Relaxed surfaces of Al2MgSiN4 (Pmn21)

Miller indices refer to the conventional cell with roughly a = 6.3 Å, b = 5.3 Å, c = 5.0 Å. A slab's termination, or an adsorbate's site, needn't be the most stable one. Unless it was free, the lattice is the bulk crystal's, which may come from another functional.

A (210) slab (24 Al, 12 Mg, 48 N and 12 Si atoms), relaxed in r2SCAN+rVV10 with the first 32 atoms held:
96
Lattice="4.9755 0 0 0 12.3813 0 0 0 29.11" pbc="T T F"
N 0.722 3.649 12.645
N 0.601 7.006 12.594
Al 2.483 0.72 12.734
Si 2.467 3.76 12.711
Al 2.483 6.902 12.749
Mg 2.531 10.029 12.757
N 0.412 10.117 12.81
N 0.601 0.634 12.9
N 3.088 2.332 13.494
N 2.899 5.231 13.584
Mg 0.043 5.319 13.636
Al 4.97 8.446 13.645
Al 4.97 2.246 13.66
Si 4.955 11.588 13.682
N 3.21 11.699 13.748
N 3.088 8.341 13.8
N 0.601 11.585 15.31
N 0.722 8.227 15.362
Si 2.467 8.339 15.428
Mg 2.531 2.226 15.474
N 0.412 2.314 15.526
Al 2.483 5.299 15.45
Al 2.483 11.48 15.466
N 0.601 5.213 15.616
N 3.088 6.911 16.21
N 2.899 9.809 16.3
Al 4.97 0.643 16.361
Si 4.955 3.785 16.399
Al 4.97 6.825 16.376
Mg 0.043 9.897 16.353
N 3.088 0.539 16.516
N 3.21 3.896 16.465
N 0.627 10.238 7.152
N 0.71 6.859 7.274
Mg 2.473 0.825 7.363
N 0.461 0.942 7.464
N 0.599 3.837 7.481
Al 2.324 10.098 7.545
Al 2.366 3.924 7.591
Si 2.279 6.971 7.635
N 3.107 5.545 8.024
Mg 0.008 8.578 8.037
Al 0.037 11.659 8.12
Si 0.018 2.376 8.222
Al 0.005 5.439 8.161
N 2.933 8.434 8.177
N 3.22 2.504 8.306
N 3.121 11.545 8.358
N 0.6 2.444 9.898
N 0.735 11.45 9.94
Si 2.463 11.567 9.998
Al 2.469 2.295 10.053
Mg 2.523 5.442 10.114
N 0.399 5.531 10.082
Al 2.47 8.535 10.08
N 0.597 8.432 10.155
N 3.098 10.137 10.778
N 2.913 0.647 10.869
Mg 0.051 0.732 10.895
Al 4.972 3.862 10.928
Al 0.009 10.053 10.924
Si 4.965 7.012 10.951
N 3.212 7.117 11.032
N 3.089 3.753 11.08
N 0.601 3.792 18.031
N 0.724 0.429 18.078
Si 2.477 0.534 18.159
Al 2.485 3.683 18.182
Mg 2.539 6.813 18.215
N 0.425 6.898 18.241
Al 2.497 9.873 18.186
N 0.61 9.79 18.332
N 2.887 2.014 19.028
Mg 0.035 2.103 18.996
Al 4.958 11.391 19.03
N 3.085 11.495 18.955
Al 4.957 5.25 19.057
Si 4.951 8.36 19.112
N 3.088 5.101 19.212
N 3.222 8.476 19.17
N 0.732 5.041 20.804
N 0.633 8.382 20.752
Al 2.493 2.106 20.949
Si 2.505 5.169 20.889
N 0.445 11.492 20.933
Al 2.525 8.267 20.99
N 0.619 2 21.086
Mg 2.496 11.348 21.073
Si 4.767 0.574 21.475
Al 4.854 3.622 21.519
N 3.087 3.708 21.629
N 2.949 6.603 21.646
Al 4.812 9.828 21.565
Mg 4.961 6.72 21.747
N 3.197 0.686 21.836
N 3.115 9.689 21.958
